BaCdBiCl (P4/nmm)

This crystal was built from BaMgBiF (P4/nmm; itself a constructed crystal) by replacing Mg by Cd, then replacing F by Cl.

We optimised the atoms and lattice with plane-wave PBEsol in GPAW, keeping the symmetry. We then ran TASK (VASP) on the result. For comparison we relaxed it with the machine-learned potential SevenNet-l3i5.

Computing times, on virtual CPUs of a shared Intel Xeon server
Method | k-points | One run
PBEsol (GPAW) | 8×8×4 | 3.6 min on 2 CPUs
TASK (VASP) | 8×8×4 | not given
HSE06 (VASP) | 8×8×4 | not given
SevenNet-l3i5 | n/a | under 1 s on 1 CPU
One run is the wall time to compute the 8-atom cell from scratch, at fixed geometry with those k-points, plus any analysis of its bands, orbitals and charges, which differs between methods. HSE06 (VASP) takes its exact exchange from every second k-point along each axis.

Spin-orbit coupling is left out of the properties listed below, though the crystal holds Bi. TASK is a meta-GGA for band gaps, whose exchange depends strongly on the kinetic energy density, with LDA correlation. The density of states is a broadened average over interpolated bands, and can be 20% or more from the value at the Fermi level itself.

The crystal is tetragonal (P4/nmm). Its primitive cell in extended XYZ format, in Å:
8
Lattice="4.8243 0 0 0 4.8243 0 0 0 10.2724" pbc="T T T"
Cl 0 0 5.136
Cl 2.412 2.412 5.136
Cd 0 0 0
Cd 2.412 2.412 0
Ba 2.412 0 3.24
Ba 0 2.412 7.032
Bi 2.412 0 8.448
Bi 0 2.412 1.825

At 0 K, PBEsol finds no imaginary vibration at the zone centre.

Property | PBEsol | SevenNet-l3i5 | TASK
Band gap (eV) | 0.00 | n/a | 0.23
Formation energy (eV/atom) | −1.257 | −1.276 | n/a
Volume per atom (Å³) | 29.88 | 31.94 | n/a
Bulk modulus (GPa) | 33 | 32 | n/a
Density of states at E_F (states/eV per atom) | 0.06 | n/a | n/a
Shear modulus (GPa) | 13 | 9 | n/a
Debye temperature from elasticity (K) | 148 | 123 | n/a
Highest phonon at Γ (cm⁻¹) | 198 | 184 | n/a

It has no band gap in PBEsol, and the states at the Fermi level are mainly Bi p.